Relaxed crystal structures

Ba2CdGa7 (P-4m2), relaxed in r2SCAN:
{"group": "P-4m2", "cell": {"a": 4.583, "c": 10.952}, "sites": [["Ba", "2g", 0, 0.5, 0.2569], ["Cd", "1a", 0, 0, 0], ["Ga", "1b", 0.5, 0.5, 0], ["Ga", "1c", 0.5, 0.5, 0.5], ["Ga", "1d", 0, 0, 0.5], ["Ga", "2g", 0, 0.5, 0.6258], ["Ga", "2g", 0, 0.5, 0.8637]]}

Sc2TcSi2 (C2/m), relaxed in r2SCAN:
{"group": "C2/m", "cell": {"a": 10.264, "b": 4.025, "c": 9.588, "beta": 117.85}, "sites": [["Sc", "4i", 0.9943, 0, 0.3234], ["Sc", "4i", 0.1839, 0, 0.1097], ["Tc", "4i", 0.2728, 0, 0.6324], ["Si", "4i", 0.3633, 0, 0.4383], ["Si", "4i", 0.4907, 0, 0.1204]]}

LiSc3S4 (C2/m), relaxed in r2SCAN:
{"group": "C2/m", "cell": {"a": 12.229, "b": 3.671, "c": 6.364, "beta": 100.05}, "sites": [["Li", "2a", 0, 0, 0], ["Sc", "2d", 0, 0.5, 0.5], ["Sc", "4i", 0.2511, 0, 0.7508], ["S", "4i", 0.1249, 0, 0.3741], ["S", "4i", 0.3752, 0, 0.1259]]}

MoZn6 (C2/m), relaxed in r2SCAN:
{"group": "C2/m", "cell": {"a": 8.939, "b": 3.905, "c": 5.743, "beta": 92.19}, "sites": [["Mo", "2a", 0, 0, 0], ["Zn", "4i", 0.1376, 0, 0.4424], ["Zn", "4i", 0.2939, 0, 0.8489], ["Zn", "4i", 0.4125, 0, 0.2763]]}
